Computed properties of Li4SrSe2Cl2 (P4/mmm)

This crystal was modelled from Li4SrSe2I2 (P4/mmm; itself a randomly generated crystal) by replacing I by Cl.

Quantum ESPRESSO relaxed the cell in PBEsol, with GBRV 1.5 ultrasoft PBEsol pseudopotentials, cutoffs of 40 Ry for the orbitals and 320 Ry for the density, and Gaussian smearing of 0.02 eV. That geometry also served for the hybrid PBE0@PBE (GPAW). A copy was also relaxed with the machine-learned potential PET-MAD-S 1.6.

Computing times, on virtual CPUs of a shared server
Method | k-points | One run
PBEsol (Quantum ESPRESSO) | 5×5×2 | not given
r2SCAN (GPAW) | 5×5×2 | 91 s on 2 CPUs
PBE0@PBE (GPAW) | 3×3×1 | 22 s on 2 CPUs
PET-MAD-S 1.6 | n/a | under 1 s on 1 CPU
One run is the wall time to compute the 9-atom cell from scratch, at fixed geometry with those k-points, plus any analysis of its bands, orbitals and charges, which differs between methods.

A machine-learned potential finds that this structure, once disturbed, distorts and gains at least 10 meV per atom. In PBEsol, the valence edge lies off the points of symmetry and was only roughly located, which at times puts the hole mass 10% or more off.

Band gap (eV): PBEsol gives 2.86, PBE0@PBE gives 4.84
Formation energy (eV/atom): PBEsol gives −1.541, PET-MAD-S 1.6 gives −1.765
Volume per atom (Å³): PBEsol gives 23.33, PET-MAD-S 1.6 gives 24.02
Bulk modulus (GPa): PET-MAD-S 1.6 gives 26
Harmonic-mean electron mass (m_e): PBEsol gives 0.731
Harmonic-mean hole mass (m_e): PBEsol gives 1.05

In PBEsol the gap is nearly direct; the valence edge is mainly Se p; the conduction edge is mainly Sr d.

At 0 K, PET-MAD-S 1.6 finds it unstable, with imaginary vibration in a supercell of 36 atoms (down to 115i cm⁻¹).

data_Li4SrSe2Cl2
_symmetry_space_group_name_H-M 'P4/mmm'
_symmetry_Int_Tables_number 123
_cell_length_a 4.355
_cell_length_b 4.355
_cell_length_c 11.071
_cell_angle_alpha 90
_cell_angle_beta 90
_cell_angle_gamma 90
loop_
_atom_site_label
_atom_site_fract_x
_atom_site_fract_y
_atom_site_fract_z
Li1 0 0.5 0.1436
Se1 0.5 0.5 0.2331
Sr1 0.5 0.5 0.5
Cl1 0 0 0
Cl2 0 0 0.5

Sr has 4 Cl at 3.08 and 2 Se at 2.95 Å; Li has 2 Cl at 2.70 and 2 Se at 2.39 Å.